Relaxed crystal structures

NaSbSe2 (C2/c), relaxed in PBE:
{"group": "C2/c", "cell": {"a": 8.44, "b": 8.728, "c": 7.559, "beta": 126.59}, "sites": [["Na", "4e", 0, 0.6144, 0.25], ["Sb", "4e", 0, 0.1552, 0.25], ["Se", "8f", 0.2473, 0.3495, 0.2679]]}
